Relaxed structures from a DFT study of these cases:
- rutile TiO2 with 1 Pb for Ti and 2 F for O in 8 formula units; lowest arrangement found, stress-free
- anatase TiO2 with 1 Pb for Ti and 2 F for O in 8 formula units; lowest arrangement found, stress-free
- α-PbO2-type TiO2 with 1 Pb for Ti and 2 F for O in 8 formula units; lowest arrangement found, stress-free

They can include metastable forms, forms that only their symmetry keeps from distorting, and reference structures, such as a clean host or a free molecule. Many lattices were held, and may come from another functional. Learned potentials proposed many of the starting structures, and made any amorphous part.

A crystal, started in the rutile structure (PbTi7O14F2), relaxed in PBEsol with the lattice free:
{"group": "Imm2", "cell": {"a": 6.373, "b": 11.888, "c": 7.682}, "sites": [["F", "4d", 0, 0.2293, 0.3373], ["O", "2a", 0, 0, 0.3704], ["O", "2a", 0, 0, 0.6914], ["O", "2b", 0, 0.5, 0.3135], ["O", "2b", 0, 0.5, 0.6351], ["O", "4d", 0, 0.2586, 0.6825], ["O", "8e", 0.1903, 0.3817, 0.0104], ["O", "8e", 0.2099, 0.1571, 0.9703], ["Pb", "2a", 0, 0, 0.063], ["Ti", "2b", 0, 0.5, 0.0763], ["Ti", "4d", 0, 0.1155, 0.5306], ["Ti", "4d", 0, 0.2617, 0.9211], ["Ti", "4d", 0, 0.3738, 0.4935]]}

A crystal, started in the rutile structure (PbTi7O14F2), relaxed in r2SCAN+rVV10 with the lattice free:
{"group": "Imm2", "cell": {"a": 6.376, "b": 11.966, "c": 7.576}, "sites": [["F", "4d", 0, 0.2291, 0.3329], ["O", "2a", 0, 0, 0.3693], ["O", "2a", 0, 0, 0.6935], ["O", "2b", 0, 0.5, 0.3129], ["O", "2b", 0, 0.5, 0.6384], ["O", "4d", 0, 0.2582, 0.6833], ["O", "8e", 0.1909, 0.3815, 0.0107], ["O", "8e", 0.2108, 0.157, 0.9705], ["Pb", "2a", 0, 0, 0.0592], ["Ti", "2b", 0, 0.5, 0.0732], ["Ti", "4d", 0, 0.1153, 0.5303], ["Ti", "4d", 0, 0.2612, 0.9247], ["Ti", "4d", 0, 0.3737, 0.4947]]}

A crystal, started in the rutile structure (PbTi7O14F2), relaxed in LDA with the lattice free:
{"group": "Imm2", "cell": {"a": 6.332, "b": 11.828, "c": 7.525}, "sites": [["F", "4d", 0, 0.2302, 0.3346], ["O", "2a", 0, 0, 0.3675], ["O", "2a", 0, 0, 0.6935], ["O", "2b", 0, 0.5, 0.314], ["O", "2b", 0, 0.5, 0.6395], ["O", "4d", 0, 0.2575, 0.6824], ["O", "8e", 0.1911, 0.3819, 0.0098], ["O", "8e", 0.2105, 0.1575, 0.972], ["Pb", "2a", 0, 0, 0.0577], ["Ti", "2b", 0, 0.5, 0.0734], ["Ti", "4d", 0, 0.1157, 0.5298], ["Ti", "4d", 0, 0.2618, 0.9238], ["Ti", "4d", 0, 0.374, 0.4945]]}

A crystal, started in the columbite structure (2 F, 14 O, 1 Pb and 7 Ti atoms), loosely relaxed in PBEsol with the lattice free:
24
Lattice="0.2047 0.1203 5.0175 5.2287 5.7624 0.3238 -4.7319 5.3509 -0.0551" pbc="T T T"
O -1.036 4.676 0.456
O -1.142 1.977 0.576
O 4.4 5.108 0.773
Ti 2.42 4.365 0.871
Ti -2.117 3.565 1.317
Ti -0.016 0.801 1.382
Pb 0.331 6.981 1.374
F 1.385 1.974 2.188
O -3.451 4.66 2.202
O 1.248 4.828 2.203
F -1.352 8.824 2.534
O 2.138 7.776 2.71
O -1.038 3.37 2.992
O -0.82 6.272 3.365
O 4.476 6.328 3.383
Ti 0.056 4.588 3.722
Ti -2.1 7.539 3.816
Ti 3.112 7.533 4.15
Ti 1.138 10.508 4.288
O 1.404 3.642 4.635
O -3.264 6.164 4.694
O 2.262 6.08 4.949
O -1.139 8.277 5.102
O 2.105 9.044 5.106

A crystal, started in the columbite structure (2 F, 14 O, 1 Pb and 7 Ti atoms), loosely relaxed in PBEsol with the lattice free:
24
Lattice="0.0097 0.0378 4.985 4.7606 5.7622 0.0507 -4.6529 5.6739 0.033" pbc="T T T"
O -1.459 2.408 0.248
O -1.022 5.071 0.331
O 3.664 4.899 0.483
O -1.225 7.85 0.504
Ti -2.206 3.845 1.047
Pb 0.111 1.21 1.307
Ti 2.274 3.918 1.291
Ti 0.182 6.77 1.267
O 1.107 5.155 2.132
O 1.363 7.904 2.097
F -3.52 4.789 2.165
O 1.553 2.581 2.384
O -1.177 3.581 2.791
O -0.914 6.419 2.917
O -1.033 9.276 3.031
O 3.593 6.431 3.273
Ti -0.005 4.675 3.688
Ti -1.917 7.696 3.749
Ti 2.329 7.662 3.755
Ti -0.068 10.488 3.946
F -3.323 6.359 4.189
O 1.139 6.546 4.647
O 1.33 9.454 4.639
O 1.254 3.669 4.749

A crystal, started in the columbite structure (2 F, 14 O, 1 Pb and 7 Ti atoms), loosely relaxed in PBEsol with the lattice free:
24
Lattice="-0.0316 0.016 5.0058 4.6699 5.6231 -0.0112 -4.7852 5.7181 0.0472" pbc="T T T"
O 3.538 4.941 0.305
O -1.453 7.851 0.435
O -1.201 4.955 0.457
O -1.235 2.25 0.772
Ti -2.452 3.711 1.05
Ti 0.117 1.118 1.18
Ti -0.271 6.726 1.316
Ti 2.208 3.888 1.392
O 0.928 7.974 1.812
O 1.289 2.231 2.134
F -3.423 5 2.054
O 1.093 5.048 2.293
O 4.021 5.954 2.645
F -1.257 3.774 2.91
O -1.209 6.436 3.001
O -1.463 9.181 2.992
Pb 2.314 7.241 3.579
Ti -2.41 7.545 3.818
Ti -0.251 10.349 3.893
Ti 0.01 4.767 4.014
O 1.188 9.327 4.548
O -3.759 6.437 4.631
O 1.17 3.532 4.752
O 0.75 6.202 4.831

A crystal, started in the columbite structure (2 F, 14 O, 1 Pb and 7 Ti atoms), loosely relaxed in PBEsol with the lattice free:
24
Lattice="-0.0181 -0.0953 4.9834 4.9434 5.9213 -0.1238 -4.5673 5.6107 -0.0899" pbc="T T T"
O 3.921 5.25 0.221
O -1.187 2.169 0.262
O -0.913 7.806 0.287
O -1.054 5.06 0.602
Ti -2.307 3.881 1.062
Ti 2.798 4.102 1.084
Ti 0.034 6.591 1.246
Ti 0.11 1.018 1.361
O 1.449 5.214 1.573
F 1.375 7.84 1.898
O -3.546 4.957 2.011
O 1.214 2.103 2.288
O -1.579 3.153 2.62
O -0.884 9.392 2.657
O 3.899 6.507 2.76
O -0.891 6.572 2.772
Pb 0.178 4.403 3.488
Ti 0.301 10.463 3.481
Ti 2.737 7.731 3.611
Ti -2.262 7.35 3.838
F 1.388 6.592 4.353
O 1.584 9.312 4.352
O -3.461 6.195 4.609
O 1.709 3.284 4.698

A crystal, started in the columbite structure (2 F, 14 O, 1 Pb and 7 Ti atoms), loosely relaxed in PBEsol with the lattice free:
24
Lattice="0.0098 0.0959 4.9638 4.4124 5.6094 0.1181 -5.0437 6.1304 0.1058" pbc="T T T"
O -1.217 2.189 0.254
O 3.416 4.955 0.519
O -1.685 8.277 0.528
O -1.475 5.42 0.888
Ti -0.175 1.085 1.171
Ti -0.507 7.087 1.238
Ti 2.409 3.618 1.38
Ti -2.825 4.274 1.487
F 1.054 4.87 1.713
O 1.207 2.14 2.117
O 0.785 7.998 2.23
O -3.97 5.428 2.289
O -1.749 3.628 2.877
O 3.217 6.416 2.898
O -1.512 6.878 3.028
O -1.788 9.638 3.087
Ti 2.082 7.631 3.696
Ti -2.727 7.893 3.77
Pb -0.21 4.911 3.932
Ti -0.435 10.817 4.083
F 1.338 3.291 4.7
O -4.008 6.826 4.677
O 0.709 6.966 4.797
O 0.711 9.727 4.887

A crystal, started in the columbite structure (2 F, 14 O, 1 Pb and 7 Ti atoms), relaxed in PBEsol with the lattice free:
24
Lattice="0.0012 -0.0287 4.9773 4.8803 5.8806 -0.0319 -4.5758 5.6297 -0.0336" pbc="T T T"
O -1.206 2.177 0.308
O 3.762 5.168 0.33
O -0.998 7.8 0.379
F -1.281 5.033 0.76
Ti 2.606 4.039 1.193
Ti 0.098 1.111 1.336
Ti -2.607 3.699 1.252
Ti 0.172 6.834 1.399
O 1.262 5.217 1.669
O 1.39 8.04 2.022
O -3.63 4.994 2.069
O 1.24 2.183 2.233
O -1.435 3.256 2.69
O -0.91 6.664 2.843
O -1.03 9.412 2.823
O 3.821 6.526 2.86
Pb 0.069 4.609 3.689
Ti 2.713 7.806 3.668
Ti 0.141 10.506 3.656
Ti -2.272 7.472 3.888
F 1.342 6.711 4.512
O 1.499 9.387 4.489
O -3.497 6.313 4.648
O 1.645 3.362 4.715

A crystal, started in the columbite structure (2 F, 14 O, 1 Pb and 7 Ti atoms), loosely relaxed in r2SCAN+rVV10 with the lattice free:
24
Lattice="0.0083 -0.0016 4.9874 4.7967 5.7842 0.0064 -4.63 5.6474 -0.0095" pbc="T T T"
O -1.204 2.193 0.279
O 3.7 5.099 0.382
O -1.067 7.776 0.413
F -1.333 5.091 0.798
Ti 0.086 1.12 1.307
Ti -2.67 3.729 1.274
Ti 2.508 3.971 1.264
Ti 0.055 6.764 1.426
O 1.193 5.16 1.732
O -3.673 5.022 2.1
O 1.279 7.968 2.072
O 1.239 2.202 2.223
O -1.453 3.259 2.661
O 3.731 6.442 2.891
O -0.992 6.615 2.896
O -1.15 9.338 2.919
Ti 2.627 7.72 3.694
Ti 0.026 10.455 3.749
Pb 0.008 4.57 3.765
Ti -2.306 7.514 3.906
O 1.404 9.341 4.545
F 1.256 6.66 4.574
O -3.55 6.347 4.668
O 1.613 3.347 4.765

A crystal, started in the columbite structure (2 F, 14 O, 1 Pb and 7 Ti atoms), loosely relaxed in LDA with the lattice free:
24
Lattice="0.0184 0.0003 4.9449 4.7399 5.6892 0.0182 -4.602 5.5772 -0.0167" pbc="T T T"
O -1.207 2.169 0.274
O 3.664 5.017 0.408
O -1.086 7.681 0.419
F -1.331 5.046 0.78
Ti -2.641 3.679 1.249
Ti 0.073 1.097 1.289
Ti 2.48 3.873 1.277
Ti 0.043 6.655 1.407
O 1.168 5.077 1.724
O -3.653 4.96 2.067
O 1.259 7.848 2.066
O 1.245 2.172 2.2
O -1.426 3.226 2.622
O 3.689 6.339 2.88
O -0.984 6.516 2.878
O -1.165 9.19 2.92
Pb 0.013 4.509 3.737
Ti 2.58 7.611 3.664
Ti 0.016 10.316 3.731
Ti -2.291 7.426 3.86
O 1.391 9.203 4.498
O -3.542 6.26 4.609
F 1.221 6.569 4.551
O 1.589 3.301 4.734
